Relaxed structures: P42/nmc ZrO2(001) on P-421m AgYTe2(001)

4 cells of ZrO2(001) on 1 of AgYTe2(001), with [010] along [100]; the film is strained by −0.9% and −0.9% in the plane and +0.5% along its normal. The learned potential PET-MAD placed the film on the substrate, for up to three pairs of terminations. DFT then relaxed up to 6 Å on each side of the interface, with the rest of the substrate held and the rest of the film rigid, and the same atoms of each slab alone.

The strained slab of P42/nmc ZrO2(001) alone (56 O and 28 Zr atoms), relaxed in r2SCAN+rVV10:
84
Lattice="7.1244 0 0 0 7.1244 0 0 0 32" pbc="T T F"
O 5.344 0.177 7.137
O 1.78 3.256 7.145
O 5.344 3.74 7.137
O 1.78 6.818 7.146
Zr 1.781 1.445 8.094
Zr 5.344 1.984 8.08
Zr 1.781 5.006 8.093
Zr 5.344 5.546 8.081
O 0 1.73 9.03
O 3.563 1.73 9.029
O 0 5.292 9.03
O 3.562 5.293 9.029
O 5.344 3.417 9.799
O 1.782 3.547 9.805
O 5.344 6.979 9.799
O 1.782 7.11 9.805
Zr 0.003 3.33 10.775
Zr 3.561 3.33 10.774
Zr 0.003 6.893 10.775
Zr 3.561 6.892 10.774
O 3.563 1.56 11.787
O 7.123 1.56 11.787
O 3.563 5.122 11.787
O 7.123 5.122 11.787
O 1.781 3.327 12.375
O 5.343 3.333 12.376
O 1.781 6.889 12.375
O 5.343 6.895 12.376
Zr 1.784 1.547 13.4
Zr 5.346 1.547 13.4
Zr 1.784 5.109 13.4
Zr 5.346 5.109 13.4
O 0.003 1.547 14.451
O 3.566 1.547 14.451
O 0.003 5.11 14.451
O 3.566 5.11 14.451
O 1.785 3.329 14.965
O 5.348 3.329 14.965
O 1.785 6.891 14.965
O 5.348 6.891 14.965
Zr 0.003 3.327 16.016
Zr 3.566 3.327 16.016
Zr 0.003 6.889 16.016
Zr 3.566 6.889 16.016
O 0.002 1.546 17.067
O 3.564 1.546 17.067
O 0.002 5.109 17.067
O 3.564 5.109 17.067
O 1.781 3.327 17.579
O 5.343 3.327 17.579
O 1.781 6.889 17.579
O 5.343 6.889 17.579
Zr 1.784 1.547 18.629
Zr 5.346 1.547 18.629
Zr 1.784 5.109 18.629
Zr 5.346 5.109 18.629
O 0.003 1.548 19.65
O 3.565 1.548 19.65
O 0.003 5.11 19.65
O 3.565 5.11 19.65
O 1.785 3.329 20.242
O 5.347 3.329 20.242
O 1.785 6.891 20.242
O 5.347 6.891 20.242
Zr 0.002 3.322 21.26
Zr 3.564 3.322 21.26
Zr 0.002 6.884 21.26
Zr 3.564 6.884 21.26
O 0.016 1.542 22.244
O 3.579 1.542 22.244
O 0.016 5.104 22.244
O 3.579 5.104 22.244
O 1.801 3.324 22.959
O 5.363 3.324 22.959
O 1.801 6.886 22.959
O 5.363 6.886 22.959
Zr 1.802 1.543 23.913
Zr 5.364 1.543 23.913
Zr 1.802 5.105 23.913
Zr 5.364 5.105 23.913
O 0.021 1.546 24.874
O 3.583 1.546 24.874
O 0.021 5.108 24.874
O 3.583 5.108 24.874
